Relaxed structures from a DFT study of MoCl5 adsorbed on β-Si3N4(0001) with 6.0 F and 6.0 NH per nm²

They can include metastable forms and reference structures, such as a clean host or a free molecule. Learned potentials proposed many of the starting structures, and made any amorphous part.

A slab (Cl5F9H27MoN60Si45, net moment 1 μB), relaxed in r2SCAN+rVV10 with the first 60 atoms held:
147
Lattice="13.1581 0 0 -6.5791 11.3953 0 0 0 29" pbc="T T F"
H 10.907 0.976 5
H 6.859 1.361 5
H 1.971 1.461 5
H 4.328 4.775 5
H 0.28 5.159 5
H 8.55 5.26 5
H -2.251 8.573 5
H 6.859 8.957 5
H 1.971 9.058 5
H 4.546 1.866 5.36
H -0.657 2.727 5.36
H 9.268 3.005 5.359
H -2.033 5.664 5.36
H 5.922 6.525 5.36
H 2.689 6.803 5.359
H 4.546 9.463 5.36
H -0.657 10.323 5.36
H -3.89 10.602 5.359
N 8.772 0 6.197
Si 10.487 0.212 6.197
Si 7.731 1.379 6.197
Si 1.52 2.207 6.197
N -0.203 2.392 6.197
N 4.609 2.426 6.197
N 8.752 2.779 6.197
N 2.193 3.798 6.197
Si 3.908 4.011 6.197
Si 1.152 5.177 6.197
Si 8.099 6.006 6.197
N -1.97 6.225 6.197
N 6.376 6.191 6.197
N 2.173 6.577 6.197
N -4.386 7.597 6.197
Si -2.672 7.809 6.197
Si 7.731 8.975 6.197
Si 1.52 9.804 6.197
N -0.203 9.989 6.197
N 4.609 10.023 6.197
N -4.406 10.375 6.197
N 4.386 0 7.649
N 10.985 1.02 7.649
N 1.97 1.372 7.649
N 6.782 1.406 7.649
Si 5.059 1.591 7.649
Si -1.152 2.42 7.649
Si 9.251 3.586 7.649
N -2.193 3.799 7.649
N 4.406 4.818 7.649
N 0.203 5.205 7.649
N 8.549 5.171 7.649
Si -1.52 5.389 7.649
Si 5.427 6.218 7.649
Si 2.672 7.384 7.649
N 4.386 7.597 7.649
N -2.173 8.617 7.649
N 1.97 8.969 7.649
N 6.782 9.003 7.649
Si 5.059 9.188 7.649
Si -1.152 10.017 7.649
Si -3.908 11.183 7.649
N 8.772 -0.001 9.105
Si 10.489 0.202 9.092
Si 7.74 1.386 9.092
Si 1.51 2.211 9.092
N -0.218 2.387 9.103
N 4.621 2.415 9.103
N 8.756 2.795 9.104
N 2.194 3.799 9.103
Si 3.91 4 9.093
Si 1.16 5.185 9.092
Si 8.088 6.01 9.093
N -1.959 6.215 9.104
N 6.359 6.186 9.105
N 2.175 6.595 9.105
N -4.387 7.598 9.104
Si -2.671 7.799 9.092
Si 7.737 8.982 9.094
Si 1.51 9.807 9.091
N -0.218 9.981 9.106
N 4.619 10.011 9.106
N -4.404 10.39 9.104
N 10.947 1.032 10.532
N 1.997 1.397 10.534
N 6.794 1.371 10.535
N 4.373 4.825 10.536
N 0.214 5.173 10.533
N 8.573 5.199 10.537
N -2.209 8.623 10.536
N 1.995 8.996 10.54
N 6.79 8.969 10.538
Si 5.076 1.585 10.567
Si -1.161 2.408 10.569
Si 9.246 3.605 10.569
Si -1.501 5.39 10.572
Si 5.417 6.206 10.573
Si 2.663 7.395 10.577
Si 5.074 9.188 10.576
Si -1.165 10 10.571
Si -3.915 11.197 10.57
N -2.191 3.801 10.673
N 4.383 7.597 10.678
N -2.193 11.392 10.669
N -0.137 2.352 11.94
N 4.609 2.49 11.94
N 8.689 2.75 11.944
N 6.437 6.156 11.948
N -1.964 6.302 11.947
N -0.144 9.948 11.949
N 4.609 10.104 11.949
N -4.471 10.341 11.945
Si 10.467 0.24 11.982
Si 7.724 1.363 11.981
Si 1.55 2.216 11.98
Si 3.89 4.02 11.979
Si 1.146 5.141 11.979
Si 8.123 6.017 11.983
N 2.104 6.538 11.952
Si -2.695 7.828 11.984
Si 7.725 8.948 11.983
Si 1.539 9.836 11.964
N 8.771 0.009 12.138
N 2.198 3.796 12.131
N -4.387 7.597 12.134
H 4.643 1.972 12.809
H -0.6 2.603 12.805
H 9.131 3.031 12.81
H -1.932 5.78 12.814
H 5.972 6.413 12.811
H 2.612 6.75 12.806
H 4.676 9.602 12.828
H -0.603 10.185 12.821
H -4.03 10.624 12.811
F 10.925 1.114 13.232
F 6.759 1.353 13.247
F 0.165 5.076 13.233
F 2.047 1.396 13.253
F 4.366 4.846 13.254
F 8.626 5.198 13.255
F -2.238 8.678 13.252
F 6.765 8.927 13.255
F 2.051 9.002 13.255
Cl 3.551 7.2 15.092
Cl 0.375 7.465 15.231
Cl 3.81 10.309 15.412
Cl 0.684 10.604 15.486
Mo 2.097 8.834 15.812
Cl 2.146 8.61 17.984

A slab (Cl5F9H27MoN60Si45, net moment 1 μB), relaxed in r2SCAN+rVV10 with the first 60 atoms held:
147
Lattice="13.1581 0 0 -6.5791 11.3953 0 0 0 29" pbc="T T F"
H 10.907 0.976 5
H 6.859 1.361 5
H 1.971 1.461 5
H 4.328 4.775 5
H 0.28 5.159 5
H 8.55 5.26 5
H -2.251 8.573 5
H 6.859 8.957 5
H 1.971 9.058 5
H 4.546 1.866 5.36
H -0.657 2.727 5.36
H 9.268 3.005 5.359
H -2.033 5.664 5.36
H 5.922 6.525 5.36
H 2.689 6.803 5.359
H 4.546 9.463 5.36
H -0.657 10.323 5.36
H -3.89 10.602 5.359
N 8.772 0 6.197
Si 10.487 0.212 6.197
Si 7.731 1.379 6.197
Si 1.52 2.207 6.197
N -0.203 2.392 6.197
N 4.609 2.426 6.197
N 8.752 2.779 6.197
N 2.193 3.798 6.197
Si 3.908 4.011 6.197
Si 1.152 5.177 6.197
Si 8.099 6.006 6.197
N -1.97 6.225 6.197
N 6.376 6.191 6.197
N 2.173 6.577 6.197
N -4.386 7.597 6.197
Si -2.672 7.809 6.197
Si 7.731 8.975 6.197
Si 1.52 9.804 6.197
N -0.203 9.989 6.197
N 4.609 10.023 6.197
N -4.406 10.375 6.197
N 4.386 0 7.649
N 10.985 1.02 7.649
N 1.97 1.372 7.649
N 6.782 1.406 7.649
Si 5.059 1.591 7.649
Si -1.152 2.42 7.649
Si 9.251 3.586 7.649
N -2.193 3.799 7.649
N 4.406 4.818 7.649
N 0.203 5.205 7.649
N 8.549 5.171 7.649
Si -1.52 5.389 7.649
Si 5.427 6.218 7.649
Si 2.672 7.384 7.649
N 4.386 7.597 7.649
N -2.173 8.617 7.649
N 1.97 8.969 7.649
N 6.782 9.003 7.649
Si 5.059 9.188 7.649
Si -1.152 10.017 7.649
Si -3.908 11.183 7.649
Si 10.488 0.201 9.093
Si 7.74 1.384 9.092
Si 1.508 2.211 9.092
N -0.219 2.387 9.104
N 4.623 2.417 9.105
N 8.755 2.793 9.104
N 2.194 3.799 9.105
Si 3.91 4.001 9.091
Si 1.16 5.185 9.091
Si 8.088 6.01 9.091
N -1.959 6.215 9.103
N 6.359 6.183 9.105
N 2.179 6.591 9.106
N -4.387 7.597 9.103
Si -2.67 7.8 9.092
Si 7.738 8.983 9.092
Si 1.511 9.806 9.094
N -0.217 9.984 9.104
N 4.62 10.011 9.105
N -4.403 10.392 9.103
N 2.193 11.394 9.104
N 10.949 1.026 10.537
N 1.995 1.4 10.535
N 6.794 1.372 10.536
N 4.37 4.826 10.541
N 0.212 5.166 10.531
N 8.571 5.196 10.533
N -2.209 8.628 10.534
N 1.995 8.993 10.538
N 6.792 8.972 10.536
Si 5.081 1.588 10.57
Si -1.167 2.406 10.57
Si 9.241 3.602 10.572
Si -1.505 5.388 10.569
Si 5.422 6.206 10.577
Si 2.664 7.397 10.576
Si 5.075 9.185 10.573
Si -1.161 10.003 10.57
Si -3.911 11.201 10.567
N 4.389 0.002 10.669
N 10.962 3.799 10.673
N 4.387 7.594 10.679
N -0.148 2.351 11.944
N 4.614 2.498 11.949
N 8.682 2.745 11.947
N -1.968 6.303 11.94
N 2.103 6.537 11.95
N -0.141 9.95 11.945
N 4.608 10.093 11.948
N -4.462 10.344 11.941
Si 10.464 0.228 11.983
Si 7.726 1.349 11.984
Si 1.536 2.209 11.982
Si 3.869 4.011 11.963
Si 1.137 5.147 11.981
Si 8.134 6.02 11.978
N 6.444 6.15 11.953
Si -2.694 7.832 11.98
Si 7.731 8.956 11.979
Si 1.546 9.814 11.983
N 8.771 -0.001 12.134
N 2.185 3.793 12.138
N -4.387 7.603 12.131
H 4.64 1.982 12.821
H -0.612 2.594 12.811
H 9.118 3.035 12.814
H -1.956 5.776 12.804
H 6.006 6.488 12.806
H 2.505 6.845 12.829
H 4.616 9.562 12.811
H -0.607 10.189 12.811
H -4.029 10.633 12.809
F 2.028 1.38 13.248
F 0.149 5.104 13.229
F 8.684 5.202 13.23
F 10.923 1.073 13.255
F 6.762 1.321 13.252
F 4.337 4.869 13.256
F -2.233 8.673 13.253
F 2.044 8.992 13.255
F 6.778 8.954 13.254
Cl 5.077 7.096 15.072
Cl 6.525 4.255 15.235
Cl 2.296 5.681 15.412
Cl 3.692 2.869 15.487
Mo 4.454 5.003 15.806
Cl 4.621 5.175 17.977

A slab (Cl5F9H27MoN60Si45, net moment 1 μB), relaxed in r2SCAN+rVV10 with the first 60 atoms held:
147
Lattice="13.1581 0 0 -6.5791 11.3953 0 0 0 29" pbc="T T F"
H 10.907 0.976 5
H 6.859 1.361 5
H 1.971 1.461 5
H 4.328 4.775 5
H 0.28 5.159 5
H 8.55 5.26 5
H -2.251 8.573 5
H 6.859 8.957 5
H 1.971 9.058 5
H 4.546 1.866 5.36
H -0.657 2.727 5.36
H 9.268 3.005 5.359
H -2.033 5.664 5.36
H 5.922 6.525 5.36
H 2.689 6.803 5.359
H 4.546 9.463 5.36
H -0.657 10.323 5.36
H -3.89 10.602 5.359
N 8.772 0 6.197
Si 10.487 0.212 6.197
Si 7.731 1.379 6.197
Si 1.52 2.207 6.197
N -0.203 2.392 6.197
N 4.609 2.426 6.197
N 8.752 2.779 6.197
N 2.193 3.798 6.197
Si 3.908 4.011 6.197
Si 1.152 5.177 6.197
Si 8.099 6.006 6.197
N -1.97 6.225 6.197
N 6.376 6.191 6.197
N 2.173 6.577 6.197
N -4.386 7.597 6.197
Si -2.672 7.809 6.197
Si 7.731 8.975 6.197
Si 1.52 9.804 6.197
N -0.203 9.989 6.197
N 4.609 10.023 6.197
N -4.406 10.375 6.197
N 4.386 0 7.649
N 10.985 1.02 7.649
N 1.97 1.372 7.649
N 6.782 1.406 7.649
Si 5.059 1.591 7.649
Si -1.152 2.42 7.649
Si 9.251 3.586 7.649
N -2.193 3.799 7.649
N 4.406 4.818 7.649
N 0.203 5.205 7.649
N 8.549 5.171 7.649
Si -1.52 5.389 7.649
Si 5.427 6.218 7.649
Si 2.672 7.384 7.649
N 4.386 7.597 7.649
N -2.173 8.617 7.649
N 1.97 8.969 7.649
N 6.782 9.003 7.649
Si 5.059 9.188 7.649
Si -1.152 10.017 7.649
Si -3.908 11.183 7.649
N 8.773 0.001 9.104
Si 10.489 0.204 9.094
Si 7.74 1.386 9.093
Si 1.509 2.211 9.091
N -0.219 2.39 9.106
N 4.622 2.415 9.104
N 8.757 2.794 9.105
N 2.192 3.799 9.105
Si 3.91 3.999 9.092
Si 1.159 5.184 9.091
Si 8.088 6.009 9.093
N -1.955 6.214 9.105
N 6.36 6.185 9.103
N 2.174 6.593 9.105
N -4.386 7.596 9.103
Si -2.669 7.798 9.091
Si 7.739 8.981 9.092
Si 1.51 9.809 9.092
N -0.218 9.984 9.104
N 4.621 10.014 9.104
N -4.404 10.39 9.103
N 10.951 1.03 10.538
N 1.999 1.399 10.531
N 6.795 1.372 10.537
N 4.369 4.826 10.535
N 0.214 5.17 10.541
N 8.571 5.195 10.536
N -2.207 8.623 10.533
N 1.994 8.997 10.536
N 6.79 8.967 10.534
Si 5.078 1.585 10.57
Si -1.16 2.407 10.576
Si 9.245 3.601 10.573
Si -1.506 5.392 10.577
Si 5.413 6.207 10.567
Si 2.663 7.404 10.57
Si 5.075 9.187 10.57
Si -1.161 10.001 10.572
Si -3.914 11.197 10.569
N -2.192 3.801 10.679
N 4.383 7.598 10.669
N -2.192 11.393 10.673
N -0.134 2.352 11.95
N 4.617 2.495 11.944
N 8.692 2.743 11.948
N 6.431 6.158 11.941
N 2.108 6.546 11.949
N -0.14 9.945 11.947
N 4.611 10.097 11.945
N -4.475 10.338 11.94
Si 10.465 0.231 11.983
Si 7.728 1.351 11.983
Si 1.553 2.21 11.981
Si 3.898 4.024 11.982
Si 1.17 5.144 11.963
Si 8.115 6.016 11.979
N -1.969 6.304 11.953
Si -2.701 7.832 11.978
Si 7.722 8.945 11.98
Si 1.548 9.815 11.984
N 8.773 0 12.134
N 2.201 3.795 12.138
N 8.767 7.593 12.131
H 4.639 1.972 12.811
H -0.602 2.546 12.828
H 9.148 3.015 12.811
H -2.041 5.757 12.806
H 5.965 6.388 12.809
H 2.542 6.826 12.821
H 4.637 9.573 12.811
H -0.608 10.178 12.814
H -4.025 10.612 12.804
F 2.084 1.376 13.23
F 4.37 4.865 13.248
F -2.267 8.718 13.231
F 10.928 1.072 13.255
F 6.768 1.326 13.255
F 0.193 5.12 13.256
F 8.594 5.192 13.254
F 6.764 8.924 13.253
F 2.054 8.994 13.252
Cl -2.107 4.657 15.077
Cl -0.361 7.324 15.236
Cl 0.503 2.947 15.413
Cl 2.249 5.556 15.487
Mo 0.019 5.155 15.81
Cl -0.209 5.215 17.981

A slab (Cl5F9H27MoN60Si45, net moment 1 μB), relaxed in r2SCAN+rVV10 with the first 60 atoms held:
147
Lattice="13.1581 0 0 -6.5791 11.3953 0 0 0 29" pbc="T T F"
H 10.907 0.976 5
H 6.859 1.361 5
H 1.971 1.461 5
H 4.328 4.775 5
H 0.28 5.159 5
H 8.55 5.26 5
H -2.251 8.573 5
H 6.859 8.957 5
H 1.971 9.058 5
H 4.546 1.866 5.36
H -0.657 2.727 5.36
H 9.268 3.005 5.359
H -2.033 5.664 5.36
H 5.922 6.525 5.36
H 2.689 6.803 5.359
H 4.546 9.463 5.36
H -0.657 10.323 5.36
H -3.89 10.602 5.359
N 8.772 0 6.197
Si 10.487 0.212 6.197
Si 7.731 1.379 6.197
Si 1.52 2.207 6.197
N -0.203 2.392 6.197
N 4.609 2.426 6.197
N 8.752 2.779 6.197
N 2.193 3.798 6.197
Si 3.908 4.011 6.197
Si 1.152 5.177 6.197
Si 8.099 6.006 6.197
N -1.97 6.225 6.197
N 6.376 6.191 6.197
N 2.173 6.577 6.197
N -4.386 7.597 6.197
Si -2.672 7.809 6.197
Si 7.731 8.975 6.197
Si 1.52 9.804 6.197
N -0.203 9.989 6.197
N 4.609 10.023 6.197
N -4.406 10.375 6.197
N 4.386 0 7.649
N 10.985 1.02 7.649
N 1.97 1.372 7.649
N 6.782 1.406 7.649
Si 5.059 1.591 7.649
Si -1.152 2.42 7.649
Si 9.251 3.586 7.649
N -2.193 3.799 7.649
N 4.406 4.818 7.649
N 0.203 5.205 7.649
N 8.549 5.171 7.649
Si -1.52 5.389 7.649
Si 5.427 6.218 7.649
Si 2.672 7.384 7.649
N 4.386 7.597 7.649
N -2.173 8.617 7.649
N 1.97 8.969 7.649
N 6.782 9.003 7.649
Si 5.059 9.188 7.649
Si -1.152 10.017 7.649
Si -3.908 11.183 7.649
N 8.771 0 9.104
Si 10.487 0.201 9.092
Si 7.737 1.385 9.093
Si 1.51 2.21 9.091
N -0.218 2.387 9.102
N 4.621 2.415 9.106
N 8.754 2.794 9.103
N 2.193 3.798 9.105
Si 3.911 3.999 9.093
Si 1.161 5.184 9.092
Si 8.088 6.011 9.092
N -1.958 6.215 9.103
N 6.36 6.186 9.105
N 2.178 6.592 9.105
N -4.386 7.598 9.104
Si -2.669 7.8 9.093
Si 7.739 8.984 9.093
Si 1.509 9.808 9.093
N -0.219 9.983 9.105
N 4.621 10.012 9.104
N -4.403 10.393 9.104
N 10.95 1.027 10.535
N 1.989 1.396 10.537
N 6.793 1.375 10.539
N 4.373 4.823 10.538
N 0.215 5.17 10.536
N 8.573 5.198 10.535
N -2.206 8.622 10.538
N 1.992 8.996 10.538
N 6.795 8.976 10.539
Si 5.076 1.588 10.575
Si -1.167 2.407 10.565
Si 9.244 3.604 10.566
Si -1.502 5.386 10.566
Si 5.416 6.204 10.572
Si 2.665 7.402 10.571
Si 5.078 9.187 10.572
Si -1.162 10.003 10.573
Si -3.913 11.197 10.573
N 4.386 -0.001 10.671
N -2.194 3.799 10.662
N 4.387 7.597 10.674
N -0.149 2.364 11.94
N 8.697 2.746 11.941
N 6.439 6.152 11.945
N -1.969 6.289 11.942
N 2.108 6.544 11.946
N -0.143 9.955 11.949
N 4.612 10.097 11.946
Si 10.464 0.231 11.981
Si 7.732 1.357 11.982
Si 1.534 2.225 11.972
N 4.605 2.492 11.952
Si 3.886 4.024 11.983
Si 1.147 5.152 11.981
Si 8.126 6.016 11.981
Si -2.69 7.819 11.981
Si 7.733 8.948 11.982
Si 1.543 9.818 11.983
N -4.459 10.338 11.952
N 8.772 0.002 12.133
N 2.192 3.799 12.136
N -4.384 7.595 12.134
H 4.612 1.954 12.814
H -0.615 2.605 12.805
H 9.126 3.039 12.81
H -1.936 5.769 12.81
H 5.974 6.397 12.81
H 2.542 6.833 12.813
H 4.622 9.569 12.809
H -0.609 10.216 12.812
H -3.946 10.57 12.798
F 10.929 1.071 13.255
F 1.999 1.402 13.258
F 6.787 1.356 13.262
F 4.343 4.879 13.251
F 0.191 5.127 13.257
F 8.623 5.195 13.255
F -2.224 8.642 13.26
F 6.764 8.915 13.251
F 2.05 8.997 13.254
Cl -2.133 11.36 14.8
Cl -5.233 10.808 15.534
Cl 3.416 2.912 15.594
Mo 2.877 0.853 16.275
Cl 1.35 1.744 17.747
Cl 4.101 0.106 17.979
